Relaxed crystal structures

ZrNCl (Pmmn), relaxed in r2SCAN+D4:
{"group": "Pmmn", "origin": 2, "cell": {"a": 3.538, "b": 4.118, "c": 8.225}, "sites": [["Zr", "2a", 0.25, 0.25, 0.109], ["N", "2b", 0.25, 0.75, 0.0378], ["Cl", "2b", 0.25, 0.75, 0.6571]]}

HgI2 (P42/nmc), relaxed in r2SCAN+D4:
{"group": "P4_2/nmc", "origin": 1, "cell": {"a": 4.425, "c": 12.667}, "sites": [["Hg", "2a", 0, 0, 0], ["I", "4d", 0, 0.5, 0.139]]}

HgIBr (Pmmn), relaxed in r2SCAN+D4:
{"group": "Pmmn", "origin": 2, "cell": {"a": 4.264, "b": 4.429, "c": 11.805}, "sites": [["Hg", "2a", 0.25, 0.25, 0.2318], ["I", "2b", 0.25, 0.75, 0.3787], ["Br", "2b", 0.25, 0.75, 0.9039]]}

CdIBr (Pmmn), relaxed in r2SCAN+D4:
{"group": "Pmmn", "origin": 2, "cell": {"a": 4.255, "b": 4.394, "c": 11.947}, "sites": [["Cd", "2a", 0.25, 0.25, 0.2287], ["I", "2b", 0.25, 0.75, 0.3741], ["Br", "2b", 0.25, 0.75, 0.9008]]}

ZnIBr (Pmmn), relaxed in r2SCAN+D4:
{"group": "Pmmn", "origin": 2, "cell": {"a": 3.961, "b": 4.111, "c": 11.98}, "sites": [["Zn", "2a", 0.25, 0.25, 0.2319], ["I", "2b", 0.25, 0.75, 0.3662], ["Br", "2b", 0.25, 0.75, 0.8874]]}

HgICl (Pmmn), relaxed in r2SCAN+D4:
{"group": "Pmmn", "origin": 2, "cell": {"a": 4.364, "b": 4.539, "c": 10.204}, "sites": [["Hg", "2a", 0.25, 0.25, 0.2032], ["I", "2b", 0.25, 0.75, 0.3656], ["Cl", "2b", 0.25, 0.75, 0.9283]]}
